Relaxed crystal structures

AgHg2GaS4 (Pmn21), relaxed in r2SCAN:
{"group": "Pmn2_1", "cell": {"a": 8.168, "b": 6.963, "c": 6.677}, "sites": [["Ag", "2a", 0, 0.8433, 0], ["Ga", "2a", 0, 0.179, 0.5012], ["Hg", "4b", 0.254, 0.3209, 0.011], ["S", "4b", 0.2344, 0.3252, 0.3926], ["S", "2a", 0, 0.1777, 0.8433], ["S", "2a", 0, 0.8704, 0.3819]]}

AgCuIn2S4 (I-4), relaxed in r2SCANh:
{"group": "I-4", "cell": {"a": 5.674, "c": 11.328}, "sites": [["Ag", "2a", 0, 0, 0], ["In", "2b", 0, 0, 0.5], ["Cu", "2c", 0, 0.5, 0.25], ["In", "2d", 0, 0.5, 0.75], ["S", "8g", 0.2441, 0.2674, 0.1329]]}

AgCuIn2S4 (Pc), relaxed in r2SCAN:
{"group": "Pn", "cell": {"a": 7.999, "b": 6.937, "c": 6.591, "beta": 90.03}, "sites": [["Ag", "2a", 0, 0.8384, 0], ["In", "2a", -0.0006, 0.172, 0.4917], ["In", "2a", 0.2496, 0.337, -0.0081], ["Cu", "2a", 0.7499, 0.3373, -0.0068], ["S", "2a", 0.013, 0.8286, 0.3852], ["S", "2a", 0.986, 0.1858, 0.8695], ["S", "2a", 0.2473, 0.3522, 0.3697], ["S", "2a", 0.7521, 0.3344, 0.3425]]}

AgAuIn2S4 (I-4), relaxed in r2SCAN:
{"group": "I-4", "cell": {"a": 5.85, "c": 11.399}, "sites": [["Ag", "2a", 0, 0, 0], ["In", "2b", 0, 0, 0.5], ["Au", "2c", 0, 0.5, 0.25], ["In", "2d", 0, 0.5, 0.75], ["S", "8g", 0.2577, 0.2524, 0.1262]]}

AgCuIn2S4 (P21), relaxed in r2SCAN:
{"group": "P2_1", "cell": {"a": 8.01, "b": 6.551, "c": 6.957, "beta": 89.77}, "sites": [["In", "2a", 0.1192, 0, 0.088], ["In", "2a", 0.3677, -0.0015, 0.579], ["Ag", "2a", 0.6374, -0.0001, 0.1], ["Cu", "2a", 0.885, 0.0045, 0.5822], ["S", "2a", 0.1188, 0.3793, 0.1063], ["S", "2a", 0.3593, 0.3783, 0.5546], ["S", "2a", 0.6255, 0.3882, 0.0816], ["S", "2a", 0.8892, 0.3576, 0.5785]]}

AgCuIn2S4 (R3m), relaxed in r2SCAN:
{"group": "R3m", "cell": {"a": 3.783, "c": 38.07}, "sites": [["Ag", "3a", 0, 0, 0.2866], ["Cu", "3a", 0, 0, 0.1092], ["In", "3a", 0, 0, 0.7053], ["In", "3a", 0, 0, 0.8697], ["S", "3a", 0, 0, 0.0008], ["S", "3a", 0, 0, 0.4153], ["S", "3a", 0, 0, 0.1668], ["S", "3a", 0, 0, 0.5774]]}
